Relaxed structures from a DFT study of an adatom of Sb on free-standing monolayer h-BN

They can include metastable forms and reference structures, such as a clean host or a free molecule. Learned potentials proposed many of the starting structures, and made any amorphous part.

A slab (B81N81Sb, net moment 3 μB), relaxed in rev-vdW-DF2:
163
Lattice="22.5838 0 0 -11.2919 19.5581 0 0 0 16" pbc="T T F"
B 0 0 6.247
B 2.509 0 6.247
N 0 1.449 6.237
N 2.509 1.449 6.237
N 5.019 1.449 6.247
N 20.075 1.449 6.247
B -1.255 2.173 6.238
B 1.255 2.173 6.227
B 3.764 2.173 6.238
B 6.273 2.173 6.25
N -1.255 3.622 6.228
N 1.255 3.622 6.208
N 3.764 3.622 6.229
N 6.273 3.622 6.248
N 18.82 3.622 6.247
B -2.509 4.346 6.238
B 0 4.346 6.213
B 2.51 4.346 6.214
B 5.019 4.346 6.238
N -2.509 5.795 6.237
N 0 5.795 6.207
N 2.51 5.795 6.209
N 5.019 5.795 6.238
B -3.764 6.519 6.247
B -1.255 6.52 6.227
B 1.255 6.52 6.213
B 3.764 6.52 6.228
B 6.273 6.519 6.247
N -3.764 7.968 6.25
N -1.255 7.968 6.237
N 1.255 7.968 6.229
N 3.764 7.968 6.238
N 6.273 7.968 6.25
B -2.509 8.693 6.247
B 0 8.693 6.238
B 2.509 8.693 6.238
B 5.019 8.693 6.247
N 0 10.141 6.248
N 2.509 10.141 6.248
N -10.037 18.834 6.249
B 5.019 0 6.252
B 7.528 0 6.256
B 10.037 0 6.258
B 12.547 0 6.259
B 15.056 0 6.258
B 17.565 0 6.256
B 20.074 0 6.252
N 7.528 1.449 6.255
N 10.037 1.449 6.258
N 12.547 1.449 6.259
N 15.056 1.449 6.258
N 17.565 1.449 6.255
B 8.783 2.173 6.256
B 11.292 2.173 6.258
B 13.801 2.173 6.259
B 16.311 2.173 6.256
B 18.82 2.173 6.25
N 8.783 3.622 6.256
N 11.292 3.622 6.258
N 13.801 3.622 6.258
N 16.311 3.622 6.256
B 7.528 4.346 6.252
B 10.037 4.346 6.257
B 12.547 4.346 6.259
B 15.056 4.346 6.257
B 17.565 4.346 6.252
N 7.528 5.795 6.252
N 10.037 5.795 6.257
N 12.547 5.795 6.259
N 15.056 5.795 6.257
N 17.565 5.795 6.252
B 8.783 6.519 6.255
B 11.292 6.519 6.258
B 13.801 6.519 6.258
B 16.31 6.519 6.256
N 8.783 7.968 6.256
N 11.292 7.968 6.258
N 13.801 7.968 6.258
N 16.31 7.968 6.256
B -5.019 8.693 6.254
B 7.528 8.693 6.254
B 10.037 8.693 6.258
B 12.547 8.693 6.258
B 15.056 8.693 6.258
N -5.019 10.141 6.256
N -2.509 10.141 6.252
N 5.019 10.141 6.252
N 7.528 10.141 6.256
N 10.037 10.141 6.258
N 12.547 10.141 6.258
N 15.056 10.141 6.258
B -6.273 10.866 6.258
B -3.764 10.866 6.256
B -1.255 10.866 6.252
B 1.255 10.866 6.25
B 3.764 10.866 6.252
B 6.273 10.866 6.256
B 8.783 10.866 6.258
B 11.292 10.866 6.258
B 13.801 10.866 6.258
N -6.273 12.314 6.258
N -3.764 12.314 6.257
N -1.255 12.314 6.256
N 1.255 12.314 6.255
N 3.764 12.314 6.256
N 6.273 12.314 6.257
N 8.783 12.314 6.258
N 11.292 12.314 6.258
N 13.801 12.314 6.258
B -7.528 13.039 6.258
B -5.019 13.039 6.258
B -2.509 13.039 6.258
B 0 13.039 6.257
B 2.509 13.039 6.257
B 5.019 13.039 6.258
B 7.528 13.039 6.258
B 10.037 13.039 6.258
B 12.547 13.039 6.258
N -7.528 14.488 6.258
N -5.019 14.488 6.259
N -2.509 14.488 6.259
N 0 14.487 6.258
N 2.509 14.487 6.258
N 5.019 14.488 6.258
N 7.528 14.488 6.259
N 10.037 14.488 6.258
N 12.547 14.488 6.258
B -8.783 15.212 6.257
B -6.273 15.212 6.258
B -3.764 15.212 6.259
B -1.255 15.212 6.259
B 1.255 15.212 6.258
B 3.764 15.212 6.259
B 6.273 15.212 6.259
B 8.783 15.212 6.258
B 11.292 15.212 6.257
N -8.783 16.661 6.256
N -6.273 16.661 6.257
N -3.764 16.661 6.258
N -1.255 16.661 6.259
N 1.255 16.661 6.259
N 3.764 16.661 6.259
N 6.273 16.661 6.258
N 8.783 16.661 6.257
N 11.292 16.661 6.256
B -10.037 17.385 6.254
B -7.528 17.385 6.255
B -5.019 17.385 6.257
B -2.509 17.385 6.258
B 0 17.385 6.259
B 2.509 17.385 6.259
B 5.019 17.385 6.258
B 7.528 17.385 6.257
B 10.037 17.385 6.255
N -7.528 18.834 6.252
N -5.019 18.834 6.256
N -2.509 18.834 6.258
N 0 18.834 6.259
N 2.509 18.834 6.259
N 5.019 18.834 6.258
N 7.528 18.834 6.256
N 10.037 18.834 6.252
Sb 1.199 5.085 9.793

A slab (B144N144Sb, net moment 3 μB), relaxed in r2SCAN+rVV10:
289
Lattice="29.9931 0 0 -14.9966 25.9748 0 0 0 16" pbc="T T F"
B 0 0 6.247
B 2.499 0 6.247
N 0 1.443 6.237
N 2.499 1.443 6.237
N 4.999 1.443 6.247
N 27.494 1.443 6.247
B -1.25 2.164 6.238
B 1.25 2.164 6.227
B 3.749 2.164 6.238
B 6.248 2.165 6.25
N -1.25 3.608 6.228
N 1.25 3.607 6.208
N 3.749 3.608 6.229
N 6.248 3.608 6.248
N 26.244 3.608 6.247
B -2.499 4.329 6.238
B 0 4.329 6.213
B 2.5 4.329 6.214
B 4.999 4.329 6.238
N -2.499 5.772 6.237
N 0 5.772 6.207
N 2.5 5.772 6.209
N 4.999 5.772 6.238
B -3.749 6.494 6.247
B -1.25 6.494 6.227
B 1.25 6.494 6.213
B 3.75 6.494 6.228
B 6.249 6.494 6.247
N -3.749 7.937 6.25
N -1.25 7.937 6.237
N 1.25 7.937 6.229
N 3.749 7.937 6.238
N 6.249 7.937 6.25
B -2.5 8.658 6.247
B 0 8.658 6.238
B 2.5 8.658 6.238
B 4.999 8.658 6.247
N 0 10.101 6.248
N 2.499 10.101 6.248
N -13.747 25.253 6.249
B 4.999 0 6.252
B 7.498 0 6.256
B 9.998 0 6.258
B 12.497 0 6.258
B 14.997 0 6.258
B 17.496 0 6.258
B 19.995 0 6.258
B 22.495 0 6.258
B 24.994 0 6.256
B 27.494 0 6.252
N 7.498 1.443 6.255
N 9.998 1.443 6.258
N 12.497 1.443 6.258
N 14.997 1.443 6.258
N 17.496 1.443 6.258
N 19.995 1.443 6.258
N 22.495 1.443 6.258
N 24.994 1.443 6.255
B 8.748 2.165 6.256
B 11.247 2.165 6.258
B 13.747 2.165 6.258
B 16.246 2.165 6.258
B 18.746 2.165 6.258
B 21.245 2.165 6.258
B 23.745 2.165 6.256
B 26.244 2.165 6.25
N 8.748 3.608 6.256
N 11.247 3.608 6.258
N 13.747 3.608 6.258
N 16.246 3.608 6.258
N 18.746 3.608 6.258
N 21.245 3.608 6.258
N 23.745 3.608 6.256
B 7.498 4.329 6.252
B 9.998 4.329 6.257
B 12.497 4.329 6.258
B 14.997 4.329 6.258
B 17.496 4.329 6.258
B 19.995 4.329 6.258
B 22.495 4.329 6.257
B 24.994 4.329 6.252
N 7.498 5.772 6.252
N 9.998 5.772 6.257
N 12.497 5.772 6.258
N 14.997 5.772 6.258
N 17.496 5.772 6.258
N 19.995 5.772 6.258
N 22.495 5.772 6.257
N 24.994 5.772 6.252
B 8.748 6.494 6.255
B 11.247 6.494 6.258
B 13.747 6.494 6.258
B 16.246 6.494 6.258
B 18.746 6.494 6.258
B 21.245 6.494 6.258
B 23.745 6.494 6.256
N 8.748 7.937 6.256
N 11.247 7.937 6.258
N 13.747 7.937 6.258
N 16.246 7.937 6.258
N 18.746 7.937 6.258
N 21.245 7.937 6.258
N 23.745 7.937 6.256
B -4.999 8.658 6.254
B 7.498 8.658 6.254
B 9.998 8.658 6.258
B 12.497 8.658 6.258
B 14.997 8.658 6.258
B 17.496 8.658 6.258
B 19.995 8.658 6.258
B 22.495 8.658 6.258
N -4.999 10.101 6.256
N -2.499 10.101 6.252
N 4.999 10.101 6.252
N 7.498 10.101 6.256
N 9.998 10.101 6.258
N 12.497 10.101 6.258
N 14.997 10.101 6.258
N 17.496 10.101 6.258
N 19.995 10.101 6.258
N 22.495 10.101 6.258
B -6.249 10.823 6.258
B -3.749 10.823 6.256
B -1.25 10.823 6.252
B 1.25 10.823 6.25
B 3.749 10.823 6.252
B 6.249 10.823 6.256
B 8.748 10.823 6.258
B 11.247 10.823 6.258
B 13.747 10.823 6.258
B 16.246 10.823 6.258
B 18.746 10.823 6.258
B 21.245 10.823 6.258
N -6.249 12.266 6.258
N -3.749 12.266 6.258
N -1.25 12.266 6.256
N 1.25 12.266 6.255
N 3.749 12.266 6.256
N 6.249 12.266 6.258
N 8.748 12.266 6.258
N 11.247 12.266 6.258
N 13.747 12.266 6.258
N 16.246 12.266 6.258
N 18.746 12.266 6.258
N 21.245 12.266 6.258
B -7.498 12.987 6.258
B -4.999 12.987 6.258
B -2.499 12.987 6.258
B 0 12.987 6.257
B 2.499 12.987 6.257
B 4.999 12.987 6.258
B 7.498 12.987 6.258
B 9.998 12.987 6.258
B 12.497 12.987 6.258
B 14.997 12.987 6.258
B 17.496 12.987 6.258
B 19.995 12.987 6.258
N -7.498 14.43 6.258
N -4.999 14.43 6.258
N -2.499 14.43 6.258
N 0 14.43 6.258
N 2.499 14.43 6.258
N 4.999 14.43 6.258
N 7.498 14.43 6.258
N 9.998 14.43 6.258
N 12.497 14.43 6.258
N 14.997 14.43 6.258
N 17.496 14.43 6.258
N 19.995 14.43 6.258
B -8.748 15.152 6.258
B -6.249 15.152 6.258
B -3.749 15.152 6.258
B -1.25 15.152 6.258
B 1.25 15.152 6.258
B 3.749 15.152 6.258
B 6.249 15.152 6.258
B 8.748 15.152 6.258
B 11.247 15.152 6.258
B 13.747 15.152 6.258
B 16.246 15.152 6.258
B 18.746 15.152 6.258
N -8.748 16.595 6.258
N -6.249 16.595 6.258
N -3.749 16.595 6.258
N -1.25 16.595 6.258
N 1.25 16.595 6.258
N 3.749 16.595 6.258
N 6.249 16.595 6.258
N 8.748 16.595 6.258
N 11.247 16.595 6.258
N 13.747 16.595 6.258
N 16.246 16.595 6.258
N 18.746 16.595 6.258
B -9.998 17.317 6.258
B -7.498 17.317 6.258
B -4.999 17.317 6.258
B -2.499 17.317 6.258
B 0 17.317 6.258
B 2.499 17.317 6.258
B 4.999 17.317 6.258
B 7.498 17.317 6.258
B 9.998 17.317 6.258
B 12.497 17.317 6.258
B 14.997 17.317 6.258
B 17.496 17.317 6.258
N -9.998 18.76 6.258
N -7.498 18.76 6.258
N -4.999 18.76 6.258
N -2.499 18.76 6.258
N 0 18.76 6.258
N 2.499 18.76 6.258
N 4.999 18.76 6.258
N 7.498 18.76 6.258
N 9.998 18.76 6.258
N 12.497 18.76 6.258
N 14.997 18.76 6.258
N 17.496 18.76 6.258
B -11.247 19.481 6.258
B -8.748 19.481 6.258
B -6.249 19.481 6.258
B -3.749 19.481 6.258
B -1.25 19.481 6.258
B 1.25 19.481 6.258
B 3.749 19.481 6.258
B 6.249 19.481 6.258
B 8.748 19.481 6.258
B 11.247 19.481 6.258
B 13.747 19.481 6.258
B 16.246 19.481 6.258
N -11.247 20.924 6.258
N -8.748 20.924 6.258
N -6.249 20.924 6.258
N -3.749 20.924 6.258
N -1.25 20.924 6.258
N 1.25 20.924 6.258
N 3.749 20.924 6.258
N 6.249 20.924 6.258
N 8.748 20.924 6.258
N 11.247 20.924 6.258
N 13.747 20.924 6.258
N 16.246 20.924 6.258
B -12.497 21.646 6.258
B -9.998 21.646 6.258
B -7.498 21.646 6.258
B -4.999 21.646 6.258
B -2.499 21.646 6.258
B 0 21.646 6.258
B 2.499 21.646 6.258
B 4.999 21.646 6.258
B 7.498 21.646 6.258
B 9.998 21.646 6.258
B 12.497 21.646 6.258
B 14.997 21.646 6.258
N -12.497 23.089 6.256
N -9.998 23.089 6.257
N -7.498 23.089 6.258
N -4.999 23.089 6.258
N -2.499 23.089 6.258
N 0 23.089 6.258
N 2.499 23.089 6.258
N 4.999 23.089 6.258
N 7.498 23.089 6.258
N 9.998 23.089 6.258
N 12.497 23.089 6.257
N 14.997 23.089 6.256
B -13.747 23.81 6.254
B -11.247 23.81 6.255
B -8.748 23.81 6.257
B -6.249 23.81 6.258
B -3.749 23.81 6.258
B -1.25 23.81 6.258
B 1.25 23.81 6.258
B 3.749 23.81 6.258
B 6.249 23.81 6.258
B 8.748 23.81 6.258
B 11.247 23.81 6.257
B 13.747 23.81 6.255
N -11.247 25.253 6.252
N -8.748 25.253 6.256
N -6.249 25.253 6.258
N -3.749 25.253 6.258
N -1.25 25.253 6.258
N 1.25 25.253 6.258
N 3.749 25.253 6.258
N 6.249 25.253 6.258
N 8.748 25.253 6.258
N 11.247 25.253 6.256
N 13.747 25.253 6.252
Sb 1.199 5.062 9.793

A slab (B81N81Sb, charge -1, net moment 2 μB), relaxed in r2SCAN+rVV10:
163
Lattice="22.4948 0 0 -11.2474 19.4811 0 0 0 16" pbc="T T F"
B 7.497 0.001 6.348
B 9.997 0 6.303
B 12.498 0 6.299
B 14.998 0.001 6.34
N 9.998 1.443 6.323
N 12.497 1.443 6.318
B 11.247 2.164 6.33
B 0 12.986 6.347
N -2.499 14.431 6.319
N 0 14.431 6.308
N 2.499 14.431 6.322
B -3.749 15.152 6.328
B -1.25 15.151 6.301
B 1.25 15.151 6.302
B 3.749 15.152 6.33
N -3.749 16.595 6.32
N -1.25 16.595 6.285
N 1.25 16.595 6.285
N 3.749 16.595 6.318
B -2.5 17.317 6.302
B 0 17.316 6.281
B 2.5 17.317 6.299
B 5 17.318 6.35
N -2.499 18.759 6.309
N 0 18.76 6.285
N 2.499 18.759 6.304
B 4.997 0.003 6.424
B 17.498 0.003 6.416
N 7.499 1.442 6.372
N 14.996 1.442 6.361
N 17.494 1.442 6.444
B 6.245 2.165 6.429
B 8.746 2.164 6.358
B 13.749 2.164 6.35
B 16.25 2.165 6.416
N 8.748 3.607 6.385
N 11.247 3.607 6.356
N 13.747 3.607 6.376
N 16.246 3.606 6.443
B 7.494 4.327 6.432
B 9.996 4.328 6.38
B 12.499 4.328 6.375
B 15.001 4.327 6.418
N 9.997 5.771 6.401
N 12.498 5.771 6.395
N 14.998 5.771 6.436
B 8.745 6.492 6.428
B 11.247 6.492 6.403
B 13.75 6.492 6.419
N 8.747 7.936 6.434
N 11.247 7.936 6.413
N 13.748 7.936 6.425
B 9.996 8.657 6.422
B 12.499 8.657 6.418
B 15.001 8.656 6.439
N -4.997 10.101 6.436
N -2.498 10.102 6.448
N 4.997 10.101 6.449
N 7.497 10.101 6.434
N 9.997 10.101 6.421
N 12.498 10.101 6.417
N 14.998 10.101 6.423
B -6.245 10.821 6.416
B -3.745 10.82 6.42
B -1.248 10.82 6.423
B 1.248 10.82 6.427
B 3.746 10.82 6.431
B 6.245 10.821 6.428
B 8.746 10.822 6.422
B 11.247 10.823 6.418
B 13.749 10.822 6.415
N -6.248 12.266 6.391
N -3.748 12.266 6.376
N -1.249 12.267 6.368
N 1.25 12.267 6.371
N 3.749 12.266 6.384
N 6.248 12.266 6.4
N 8.748 12.266 6.413
N 11.247 12.266 6.417
N 13.747 12.266 6.407
B -7.497 12.988 6.396
B -4.997 12.987 6.371
B -2.498 12.986 6.353
B 2.498 12.986 6.358
B 4.997 12.987 6.379
B 7.497 12.988 6.402
B 9.997 12.989 6.418
B 12.498 12.989 6.415
N -7.498 14.431 6.391
N -4.998 14.431 6.351
N 4.999 14.431 6.355
N 7.498 14.431 6.395
N 9.998 14.432 6.425
N 12.497 14.432 6.423
B -8.748 15.156 6.417
B -6.248 15.154 6.372
B 6.248 15.154 6.374
B 8.748 15.156 6.419
B 11.247 15.157 6.439
N -8.748 16.597 6.437
N -6.248 16.596 6.377
N 6.248 16.595 6.375
N 8.748 16.597 6.437
B -7.499 17.321 6.421
B -5 17.318 6.353
B 7.499 17.321 6.418
N -7.497 18.76 6.449
N -4.998 18.759 6.369
N 4.998 18.759 6.361
N 7.497 18.76 6.443
B 2.498 0.008 6.517
B 19.997 0.008 6.512
N 5.001 1.442 6.457
B 3.745 2.167 6.534
B 18.75 2.167 6.523
N 6.249 3.606 6.458
B 4.991 4.326 6.527
B 17.504 4.326 6.511
N 4.998 5.771 6.547
N 7.497 5.771 6.45
N 17.497 5.771 6.531
B 6.241 6.49 6.495
B 16.254 6.49 6.48
N -3.748 7.936 6.533
N 3.748 7.937 6.547
N 6.247 7.936 6.484
N 16.248 7.936 6.469
B -4.992 8.654 6.48
B -2.493 8.653 6.516
B 0 8.654 6.533
B 2.493 8.653 6.526
B 4.992 8.654 6.495
B 7.494 8.656 6.451
N 0 10.104 6.455
N 2.499 10.102 6.456
N 11.247 16.597 6.47
B -9.998 17.325 6.481
B 9.998 17.325 6.48
N -9.997 18.761 6.534
N 9.997 18.761 6.532
B 0 0.014 6.592
N 2.502 1.442 6.564
N 19.993 1.442 6.556
N 3.751 3.606 6.57
N 18.744 3.606 6.556
B -3.737 6.486 6.591
B 3.737 6.487 6.605
N -1.249 7.94 6.563
N 1.249 7.94 6.568
N 0 1.442 6.693
B -1.252 2.181 6.687
B 1.251 2.181 6.691
B -2.486 4.319 6.686
B 2.486 4.319 6.697
N -2.5 5.772 6.692
N 2.5 5.773 6.703
B -1.234 6.487 6.69
B 1.234 6.487 6.696
N -1.265 3.599 6.799
N 1.264 3.599 6.804
N 0 5.789 6.803
B -0.001 4.328 7.197
Sb -0.007 4.328 9.719

A slab (B81N81Sb, charge -1, net moment 2 μB), relaxed in rev-vdW-DF2:
163
Lattice="22.5838 0 0 -11.2919 19.5581 0 0 0 16" pbc="T T F"
B 7.527 0 0.024
B 10.037 0 0.013
B 12.547 0 0.014
B 15.057 0 0.028
N 7.529 1.448 0.028
N 10.038 1.448 0.016
N 12.546 1.448 0.019
N 15.054 1.448 0.034
B 6.27 2.173 0.049
B 8.781 2.172 0.025
B 11.292 2.172 0.02
B 13.802 2.172 0.03
N 8.783 3.621 0.031
N 11.292 3.621 0.025
N 13.801 3.621 0.036
B 7.524 4.344 0.048
B 10.036 4.345 0.03
B 12.548 4.345 0.033
N 10.037 5.794 0.035
N 12.547 5.794 0.038
B 8.779 6.517 0.044
B 11.292 6.518 0.037
N 8.782 7.967 0.045
N 11.292 7.967 0.039
B 10.036 8.691 0.041
B 12.548 8.691 0.044
N 7.527 10.141 0.045
N 10.037 10.141 0.04
N 12.547 10.141 0.043
B 1.253 10.863 0.048
B 3.76 10.863 0.047
B 6.27 10.864 0.044
B 8.781 10.865 0.041
B 11.292 10.866 0.042
B 13.803 10.865 0.046
N -6.272 12.314 0.041
N -3.763 12.315 0.036
N -1.255 12.316 0.029
N 1.254 12.316 0.027
N 3.763 12.315 0.03
N 6.272 12.314 0.034
N 8.782 12.315 0.039
N 11.292 12.315 0.043
N 13.802 12.315 0.043
B -7.527 13.039 0.042
B -5.017 13.038 0.035
B -2.508 13.038 0.028
B 0 13.038 0.023
B 2.508 13.038 0.024
B 5.017 13.038 0.03
B 7.527 13.039 0.037
B 10.037 13.041 0.044
B 12.547 13.041 0.046
N -7.527 14.488 0.041
N -5.018 14.488 0.029
N -2.509 14.488 0.018
N 0 14.489 0.013
N 2.509 14.488 0.016
N 5.018 14.488 0.025
N 7.527 14.488 0.038
B -6.273 15.213 0.036
B -3.763 15.212 0.022
B -1.254 15.212 0.013
B 1.254 15.212 0.012
B 3.763 15.212 0.02
B 6.273 15.213 0.033
N -6.272 16.661 0.037
N -3.763 16.661 0.019
N -1.254 16.661 0.008
N 1.254 16.661 0.008
N 3.763 16.661 0.018
N 6.272 16.661 0.036
B -5.019 17.386 0.029
B -2.509 17.385 0.013
B 0 17.385 0.008
B 2.509 17.385 0.014
B 5.019 17.386 0.029
N -5.017 18.833 0.03
N -2.508 18.833 0.014
N 0 18.833 0.008
N 2.508 18.833 0.016
N 5.017 18.833 0.034
B 2.508 0.008 0.105
B 5.017 0.002 0.052
B 17.566 0.002 0.056
B 20.076 0.008 0.107
N 2.512 1.448 0.129
N 5.021 1.447 0.061
N 17.562 1.447 0.068
N 20.072 1.448 0.133
B 3.76 2.175 0.107
B 16.313 2.173 0.056
B 18.824 2.175 0.113
N 3.766 3.62 0.125
N 6.274 3.62 0.058
N 16.31 3.62 0.067
N 18.818 3.62 0.133
B 5.011 4.343 0.099
B 15.06 4.344 0.056
B 17.573 4.343 0.107
N 5.017 5.794 0.113
N 7.527 5.794 0.054
N 15.057 5.794 0.062
N 17.566 5.794 0.122
B 6.266 6.516 0.08
B 13.805 6.517 0.05
B 16.318 6.516 0.089
N -3.762 7.968 0.12
N -1.254 7.971 0.128
N 1.254 7.971 0.124
N 3.762 7.968 0.112
N 6.272 7.967 0.072
N 13.802 7.967 0.051
N 16.312 7.967 0.081
B -5.012 8.688 0.088
B -2.503 8.687 0.104
B 0 8.688 0.106
B 2.503 8.687 0.098
B 5.012 8.688 0.079
B 7.523 8.69 0.054
B 15.06 8.69 0.062
N -5.017 10.141 0.062
N -2.508 10.142 0.063
N 0 10.144 0.06
N 2.508 10.142 0.057
N 5.017 10.141 0.053
N 15.057 10.141 0.052
B -6.27 10.864 0.052
B -3.761 10.863 0.054
B -1.253 10.863 0.051
N 10.037 14.489 0.051
N 12.547 14.488 0.053
B -8.783 15.216 0.052
B 8.782 15.216 0.05
B 11.292 15.217 0.062
N -8.782 16.662 0.063
N 8.782 16.662 0.062
N 11.292 16.662 0.082
B -10.038 17.393 0.089
B -7.528 17.389 0.055
B 7.528 17.389 0.056
B 10.038 17.393 0.089
N -10.037 18.835 0.121
N -7.526 18.834 0.064
N 7.526 18.834 0.067
N 10.037 18.835 0.122
B 0 0.015 0.167
N 0 1.449 0.247
B -1.256 2.191 0.241
B 1.256 2.191 0.239
B -2.495 4.336 0.241
B 2.495 4.336 0.236
N -2.509 5.795 0.246
N 2.509 5.795 0.24
B -3.751 6.512 0.166
B -1.239 6.512 0.238
B 1.239 6.512 0.235
B 3.751 6.512 0.158
N -1.268 3.614 0.344
N 1.268 3.614 0.342
N 0 5.81 0.341
B 0.001 4.346 0.735
Sb 0.003 4.35 3.258
